Relaxed surfaces of NbSiO4 (I41/amd)

Miller indices refer to the conventional cell with roughly a = 6.7 Å, c = 5.9 Å. A slab's termination, or an adsorbate's site, needn't be the most stable one. Unless it was free, the lattice is the bulk crystal's, which may come from another functional.

A (100) slab (8 Nb, 32 O and 8 Si atoms), relaxed in r2SCAN:
48
Lattice="5.8609 0 0 0 6.6118 0 0 0 27.0757" pbc="T T F"
O 0.541 1.653 7.449
O 5.32 4.959 7.446
O 4.022 0.482 8.479
Si 5.168 1.653 8.511
O 4.022 2.823 8.479
O 1.839 3.788 8.477
Si 0.693 4.959 8.508
O 1.839 6.129 8.477
Nb 2.161 1.653 8.614
Nb 3.7 4.959 8.612
O 0.303 1.653 9.81
O 5.557 4.959 9.808
O 2.555 1.653 10.684
O 3.305 4.959 10.682
O 4.752 0.46 11.896
Nb 0.719 1.653 11.891
Si 3.659 1.653 11.879
O 4.752 2.846 11.896
O 1.109 3.766 11.895
Si 2.202 4.959 11.877
Nb 5.142 4.959 11.889
O 1.109 6.151 11.895
O 2.559 1.653 13.062
O 3.303 4.959 13.06
O 0.372 1.653 14.016
O 5.489 4.959 14.014
O 4.04 0.46 15.181
Nb 2.212 1.653 15.187
Si 5.132 1.653 15.199
O 4.04 2.845 15.181
O 1.821 3.766 15.18
Si 0.729 4.959 15.197
Nb 3.649 4.959 15.184
O 1.821 6.151 15.18
O 0.375 1.653 16.394
O 5.486 4.959 16.392
O 2.627 1.653 17.268
O 3.234 4.959 17.266
Nb 0.769 1.653 18.464
Nb 5.091 4.959 18.462
O 4.769 0.483 18.598
Si 3.623 1.653 18.568
O 4.769 2.823 18.598
O 1.092 3.788 18.597
Si 2.237 4.959 18.565
O 1.092 6.129 18.597
O 2.39 1.653 19.63
O 3.471 4.959 19.627

A (310) slab (10 Nb, 40 O and 10 Si atoms), relaxed in r2SCAN:
60
Lattice="5.8609 0 0 -2.9305 10.4542 0 0 0 26.4447" pbc="T T F"
O 2.363 9.745 7.43
O 2.027 0.423 7.957
Si -2.205 9.969 8.428
O 3.439 6.398 8.483
Nb 0.72 9.899 8.566
O -1.191 8.744 8.867
O 1.073 7.88 9.059
O 2.366 3.29 9.545
Si 2.21 6.768 9.477
Nb -0.813 6.794 9.599
O 2.657 10.439 9.655
O 1.053 5.658 9.809
O -1.103 4.723 10.145
O 3.291 0.128 10.518
Si 3.608 3.628 10.54
Nb 0.754 3.685 10.655
O 3.193 7.165 10.723
O 4.745 2.493 10.855
O 1.093 1.671 11.355
Nb 5.139 0.537 11.644
O -0.396 7.465 11.56
Si 2.194 0.521 11.659
O 2.626 4.067 11.769
O -1.826 9.839 12.035
O 1.799 8.98 12.324
O 0.385 4.325 12.623
Si 0.714 7.839 12.69
Nb 3.622 7.841 12.694
O 3.307 0.92 12.76
O 1.802 6.704 13.073
O 4.059 5.841 13.371
O 5.484 1.171 13.684
Si -0.714 4.706 13.755
Nb 2.24 4.704 13.75
O -0.385 8.219 13.822
O 4.062 3.565 14.12
O 1.827 2.706 14.409
O 3.235 8.478 14.675
Si 0.737 1.57 14.785
Nb 3.653 1.554 14.8
O 0.396 5.08 14.884
O 1.838 0.42 15.089
O 1.116 10.052 15.589
O 2.669 5.38 15.721
Nb -0.754 8.86 15.79
O -0.36 1.963 15.926
Si 2.253 8.917 15.904
O 1.103 7.822 16.3
O -1.052 6.887 16.635
O 3.204 2.106 16.789
Nb 0.813 5.751 16.845
O -2.365 9.255 16.9
Si 3.652 5.777 16.967
O -1.073 4.665 17.385
O 1.192 3.802 17.577
Nb -0.72 2.646 17.878
Si 2.205 2.576 18.016
O 2.422 6.147 17.961
O 0.904 1.668 18.487
O 3.498 2.8 19.014

A (110) slab (6 Nb, 24 O and 6 Si atoms), relaxed in r2SCAN:
36
Lattice="5.5177 0 0 -2.405 4.966 0 0 0 28.1496" pbc="T T F"
O -0.268 2.957 7.321
O 2.178 4.492 7.321
Si 0.955 3.725 8.128
Nb -0.601 1.242 8.281
O 3.08 0.112 9.027
O 1.236 2.371 9.027
O 0.428 0.154 9.751
O 3.887 2.329 9.751
Nb 2.158 1.242 10.56
Si -1.804 3.725 10.571
O 2.426 3.235 11.41
O -0.516 4.214 11.41
O 3.616 0.761 12.072
O 0.699 1.722 12.072
Si -0.601 1.242 12.91
Nb 0.955 3.725 12.905
O -0.728 2.62 13.748
O 2.638 4.829 13.748
O 2.031 2.62 14.401
O -0.121 4.829 14.401
Si 2.158 1.242 15.24
Nb -1.804 3.725 15.244
O 0.857 0.761 16.077
O 3.458 1.722 16.077
O -0.333 3.236 16.74
O 2.243 4.213 16.74
Nb -0.601 1.242 17.589
Si 0.955 3.725 17.578
O 3.187 0.154 18.399
O 1.128 2.329 18.399
O 0.321 0.112 19.122
O 3.994 2.371 19.122
Nb 2.158 1.242 19.869
Si -1.804 3.725 20.022
O 2.491 2.957 20.829
O -0.581 4.492 20.829

A (100) slab (12 Nb, 48 O and 12 Si atoms), relaxed in r2SCAN with the first 24 atoms held:
72
Lattice="5.8609 0 0 0 6.6118 0 0 0 33.6875" pbc="T T F"
O 0.365 1.653 14.002
O 5.495 4.959 14.002
O 4.03 0.464 15.191
Nb 2.198 1.653 15.191
Si 5.128 1.653 15.191
O 4.03 2.842 15.191
O 1.831 3.77 15.191
Si 0.733 4.959 15.191
Nb 3.663 4.959 15.191
O 1.831 6.148 15.191
O 0.365 1.653 16.38
O 5.495 4.959 16.38
O 2.565 1.653 17.308
O 3.296 4.959 17.308
O 4.761 0.464 18.497
Nb 0.733 1.653 18.497
Si 3.663 1.653 18.497
O 4.761 2.842 18.497
O 1.1 3.77 18.497
Si 2.198 4.959 18.497
Nb 5.128 4.959 18.497
O 1.1 6.148 18.497
O 2.565 1.653 19.686
O 3.296 4.959 19.686
O 0.542 1.653 7.446
O 5.32 4.959 7.445
O 4.022 0.483 8.477
Si 5.168 1.653 8.507
O 4.022 2.823 8.477
O 1.839 3.788 8.476
Si 0.693 4.959 8.507
O 1.839 6.129 8.476
Nb 2.161 1.653 8.612
Nb 3.7 4.959 8.612
O 0.303 1.653 9.806
O 5.557 4.959 9.806
O 2.555 1.653 10.685
O 3.306 4.959 10.684
O 4.75 0.46 11.893
Nb 0.718 1.653 11.886
Si 3.658 1.653 11.881
O 4.75 2.846 11.893
O 1.111 3.766 11.893
Si 2.203 4.959 11.88
Nb 5.143 4.959 11.886
O 1.111 6.152 11.893
O 2.557 1.653 13.065
O 3.304 4.959 13.065
O 0.373 1.653 20.622
O 5.488 4.959 20.622
O 4.041 0.46 21.795
Nb 2.212 1.653 21.801
Si 5.134 1.653 21.807
O 4.041 2.846 21.795
O 1.82 3.766 21.794
Si 0.727 4.959 21.807
Nb 3.648 4.959 21.801
O 1.82 6.152 21.794
O 0.375 1.653 23.003
O 5.485 4.959 23.003
O 2.627 1.653 23.882
O 3.234 4.959 23.881
Nb 0.77 1.653 25.075
Nb 5.092 4.959 25.075
O 4.77 0.483 25.211
Si 3.624 1.653 25.181
O 4.77 2.823 25.211
O 1.091 3.788 25.211
Si 2.237 4.959 25.18
O 1.091 6.129 25.211
O 2.389 1.653 26.242
O 3.472 4.959 26.242
